Relaxed crystal structures

RbTl3Ca8CoTa10NbO39 (P1), relaxed in r2SCAN:
{"group": "P1", "cell": {"a": 7.728, "b": 7.726, "c": 14.974, "alpha": 89.59, "beta": 88.67, "gamma": 89.58}, "sites": [["Rb", "1a", 0.2585, 0.3053, 0.5006], ["Tl", "1a", 0.7404, 0.3253, 0.4978], ["Tl", "1a", 0.3725, 0.8138, 0.5111], ["Tl", "1a", 0.8945, 0.8118, 0.5069], ["Ca", "1a", 0.2698, 0.317, 0.1379], ["Ca", "1a", 0.795, 0.265, 0.1407], ["Ca", "1a", 0.2766, 0.7825, 0.1446], ["Ca", "1a", 0.8029, 0.7913, 0.1519], ["Ca", "1a", 0.2572, 0.2961, 0.8564], ["Ca", "1a", 0.7967, 0.2868, 0.86], ["Ca", "1a", 0.2967, 0.7773, 0.8585], ["Ca", "1a", 0.8101, 0.7793, 0.854], ["Co", "1a", 0.0498, 0.0485, 0.9967], ["Nb", "1a", 0.5216, 0.0439, 0], ["Ta", "1a", 0.0317, 0.5496, 0.998], ["Ta", "1a", 0.5372, 0.5472, -0.0005], ["Ta", "1a", 0.0416, 0.0401, 0.2799], ["Ta", "1a", 0.5313, 0.0412, 0.2791], ["Ta", "1a", 0.0247, 0.5339, 0.2821], ["Ta", "1a", 0.5323, 0.5317, 0.2762], ["Ta", "1a", 0.0612, 0.0384, 0.7212], ["Ta", "1a", 0.5517, 0.0464, 0.7205], ["Ta", "1a", 0.0542, 0.5459, 0.7157], ["Ta", "1a", 0.5486, 0.5385, 0.722], ["O", "1a", 0.6175, 0.0189, 0.1123], ["O", "1a", 0.2892, 0.4913, 0.9782], ["O", "1a", 0.7806, 0.6274, 0.0167], ["O", "1a", 0.9771, 0.3072, 0.0189], ["O", "1a", 0.6028, 0.3019, 0.0002], ["O", "1a", 0.0815, 0.7911, 0.9704], ["O", "1a", 0.4484, 0.803, 0.0006], ["O", "1a", 0.0065, 0.0057, 0.1147], ["O", "1a", 0.0176, 0.0845, 0.8768], ["O", "1a", 0.2948, 0.1275, 0.001], ["O", "1a", 0.6327, 0.0182, 0.8891], ["O", "1a", 0.0751, 0.572, 0.1256], ["O", "1a", 0.0057, 0.5065, 0.8695], ["O", "1a", 0.4857, 0.5518, 0.1262], ["O", "1a", 0.5798, 0.5738, 0.8727], ["O", "1a", 0.2872, 0.038, 0.2309], ["O", "1a", 0.7865, 0.0443, 0.2664], ["O", "1a", 0.278, 0.5316, 0.2704], ["O", "1a", 0.7828, 0.5311, 0.2358], ["O", "1a", 0.0357, 0.2873, 0.2403], ["O", "1a", 0.5301, 0.2842, 0.2351], ["O", "1a", 0.0301, 0.7877, 0.2626], ["O", "1a", 0.5347, 0.7883, 0.256], ["O", "1a", 0.3068, 0.0366, 0.7711], ["O", "1a", 0.8069, 0.0474, 0.7297], ["O", "1a", 0.2989, 0.5444, 0.7607], ["O", "1a", 0.8028, 0.5381, 0.7301], ["O", "1a", 0.0731, 0.2923, 0.7259], ["O", "1a", 0.5462, 0.2905, 0.765], ["O", "1a", 0.0525, 0.7908, 0.7607], ["O", "1a", 0.5519, 0.7946, 0.7392], ["O", "1a", 0.067, 0.0502, 0.3967], ["O", "1a", 0.4967, 0.0622, 0.3953], ["O", "1a", 0.9885, 0.5171, 0.3994], ["O", "1a", 0.5548, 0.5044, 0.3937], ["O", "1a", 0.1029, 1.0025, 0.6052], ["O", "1a", 0.5185, 0.0685, 0.6046], ["O", "1a", 0.0818, 0.5864, 0.5989], ["O", "1a", 0.5283, 0.5165, 0.6042]]}

Tl4Ca8MnTa10NbO39 (P1), relaxed in r2SCAN+U:
{"group": "P1", "cell": {"a": 7.731, "b": 7.692, "c": 15.039, "alpha": 89.92, "beta": 88.46, "gamma": 89.42}, "sites": [["Tl", "1a", 0.255, 0.255, 0.507], ["Tl", "1a", 0.7333, 0.3356, 0.498], ["Tl", "1a", 0.3651, 0.7599, 0.5081], ["Tl", "1a", 0.888, 0.8289, 0.5108], ["Ca", "1a", 0.2691, 0.3287, 0.1431], ["Ca", "1a", 0.7935, 0.2809, 0.1454], ["Ca", "1a", 0.2721, 0.7986, 0.1479], ["Ca", "1a", 0.8036, 0.8088, 0.1545], ["Ca", "1a", 0.2588, 0.3088, 0.8581], ["Ca", "1a", 0.7959, 0.2998, 0.8602], ["Ca", "1a", 0.2911, 0.7931, 0.8625], ["Ca", "1a", 0.8056, 0.7922, 0.8551], ["Mn", "1a", 0.0373, 0.0638, 0.9994], ["Nb", "1a", 0.5215, 0.0597, 0.0034], ["Ta", "1a", 0.0285, 0.5619, 1.0005], ["Ta", "1a", 0.5348, 0.5622, 1.0025], ["Ta", "1a", 0.0391, 0.0563, 0.2814], ["Ta", "1a", 0.529, 0.0568, 0.2831], ["Ta", "1a", 0.0213, 0.5506, 0.2867], ["Ta", "1a", 0.5294, 0.5494, 0.2785], ["Ta", "1a", 0.0605, 0.0524, 0.7257], ["Ta", "1a", 0.5517, 0.0586, 0.7213], ["Ta", "1a", 0.0555, 0.5596, 0.7171], ["Ta", "1a", 0.5496, 0.5524, 0.7257], ["O", "1a", 0.6173, 0.0355, 0.1151], ["O", "1a", 0.2838, 0.511, 0.9791], ["O", "1a", 0.7778, 0.638, 0.021], ["O", "1a", 0.9735, 0.3133, 0.019], ["O", "1a", 0.6017, 0.3176, 0.0034], ["O", "1a", 0.067, 0.8144, 0.9765], ["O", "1a", 0.4449, 0.8177, 0.0034], ["O", "1a", 0.0095, 0.0247, 0.1226], ["O", "1a", 0.0243, 0.1026, 0.8755], ["O", "1a", 0.2969, 0.1456, 0.0036], ["O", "1a", 0.6362, 0.0333, 0.8937], ["O", "1a", 0.0728, 0.5818, 0.1268], ["O", "1a", 0.0043, 0.5236, 0.8732], ["O", "1a", 0.4798, 0.5646, 0.1285], ["O", "1a", 0.5789, 0.5843, 0.8759], ["O", "1a", 0.2866, 0.0549, 0.2354], ["O", "1a", 0.7839, 0.0605, 0.2698], ["O", "1a", 0.2751, 0.5496, 0.2739], ["O", "1a", 0.7806, 0.5478, 0.2385], ["O", "1a", 0.0333, 0.3046, 0.2447], ["O", "1a", 0.5287, 0.3006, 0.2392], ["O", "1a", 0.0284, 0.803, 0.2642], ["O", "1a", 0.5325, 0.8049, 0.2565], ["O", "1a", 0.3092, 0.0463, 0.772], ["O", "1a", 0.8069, 0.0654, 0.7332], ["O", "1a", 0.2994, 0.562, 0.7631], ["O", "1a", 0.8042, 0.546, 0.7332], ["O", "1a", 0.0787, 0.3069, 0.728], ["O", "1a", 0.5436, 0.3036, 0.7664], ["O", "1a", 0.0499, 0.8038, 0.764], ["O", "1a", 0.5597, 0.8074, 0.7448], ["O", "1a", 0.0624, 0.0658, 0.3986], ["O", "1a", 0.4941, 0.0759, 0.3988], ["O", "1a", 0.9809, 0.5389, 0.403], ["O", "1a", 0.5538, 0.5312, 0.3959], ["O", "1a", 0.0996, 1.0153, 0.6091], ["O", "1a", 0.5215, 0.076, 0.6061], ["O", "1a", 0.0828, 0.6022, 0.6012], ["O", "1a", 0.5315, 0.5377, 0.6074]]}

RbTl3Ca8CoTa9NbSbO39 (P1), relaxed in r2SCAN:
{"group": "P1", "cell": {"a": 7.725, "b": 7.723, "c": 15.006, "alpha": 89.55, "beta": 88.7, "gamma": 89.51}, "sites": [["Rb", "1a", 0.2597, 0.3041, 0.5013], ["Tl", "1a", 0.7397, 0.3266, 0.4982], ["Tl", "1a", 0.3759, 0.8116, 0.5119], ["Tl", "1a", 0.8956, 0.8162, 0.5063], ["Ca", "1a", 0.2621, 0.3178, 0.1353], ["Ca", "1a", 0.7929, 0.2671, 0.1422], ["Ca", "1a", 0.284, 0.7839, 0.1472], ["Ca", "1a", 0.8075, 0.7919, 0.1522], ["Ca", "1a", 0.2568, 0.2955, 0.8562], ["Ca", "1a", 0.7938, 0.2848, 0.8567], ["Ca", "1a", 0.3016, 0.7771, 0.8584], ["Ca", "1a", 0.8157, 0.7771, 0.8576], ["Co", "1a", 0.0529, 0.0489, 0.9976], ["Nb", "1a", 0.5246, 0.0429, -0.0004], ["Sb", "1a", 0.034, 0.5505, 0.9985], ["Ta", "1a", 0.5393, 0.5459, 0.9993], ["Ta", "1a", 0.0432, 0.0414, 0.281], ["Ta", "1a", 0.5331, 0.0404, 0.2799], ["Ta", "1a", 0.0246, 0.5351, 0.2835], ["Ta", "1a", 0.5319, 0.5308, 0.276], ["Ta", "1a", 0.0612, 0.0385, 0.7212], ["Ta", "1a", 0.5516, 0.0461, 0.7204], ["Ta", "1a", 0.0544, 0.5465, 0.7153], ["Ta", "1a", 0.5489, 0.5386, 0.7222], ["O", "1a", 0.6207, 0.0204, 0.1119], ["O", "1a", 0.2917, 0.4911, 0.9765], ["O", "1a", 0.7808, 0.6285, 0.0178], ["O", "1a", 0.9914, 0.3096, 0.03], ["O", "1a", 0.6086, 0.3011, -0.0026], ["O", "1a", 0.0756, 0.7901, 0.9624], ["O", "1a", 0.45, 0.8021, 0.0026], ["O", "1a", 0.0129, 0.0025, 0.1146], ["O", "1a", 0.0172, 0.0884, 0.8791], ["O", "1a", 0.2984, 0.1261, 0], ["O", "1a", 0.6308, 0.0141, 0.8878], ["O", "1a", 0.0764, 0.5861, 0.1247], ["O", "1a", -0.0001, 0.4995, 0.8723], ["O", "1a", 0.4877, 0.5455, 0.1258], ["O", "1a", 0.5788, 0.577, 0.8725], ["O", "1a", 0.2883, 0.0394, 0.2327], ["O", "1a", 0.7881, 0.044, 0.266], ["O", "1a", 0.2776, 0.5333, 0.2689], ["O", "1a", 0.7833, 0.5324, 0.2372], ["O", "1a", 0.0352, 0.2888, 0.241], ["O", "1a", 0.5313, 0.2836, 0.2373], ["O", "1a", 0.0307, 0.7889, 0.2657], ["O", "1a", 0.5346, 0.7882, 0.2544], ["O", "1a", 0.306, 0.0358, 0.7708], ["O", "1a", 0.8068, 0.0503, 0.7302], ["O", "1a", 0.2982, 0.5449, 0.7606], ["O", "1a", 0.803, 0.5353, 0.7306], ["O", "1a", 0.0731, 0.2926, 0.7267], ["O", "1a", 0.5436, 0.2903, 0.7652], ["O", "1a", 0.0514, 0.7907, 0.7601], ["O", "1a", 0.5514, 0.7945, 0.7368], ["O", "1a", 0.0668, 0.0534, 0.3976], ["O", "1a", 0.5005, 0.058, 0.3961], ["O", "1a", 0.9913, 0.5163, 0.4004], ["O", "1a", 0.5525, 0.5066, 0.3937], ["O", "1a", 0.1015, 0.0039, 0.6053], ["O", "1a", 0.5191, 0.0702, 0.6047], ["O", "1a", 0.0814, 0.5853, 0.5989], ["O", "1a", 0.5286, 0.5156, 0.6045]]}
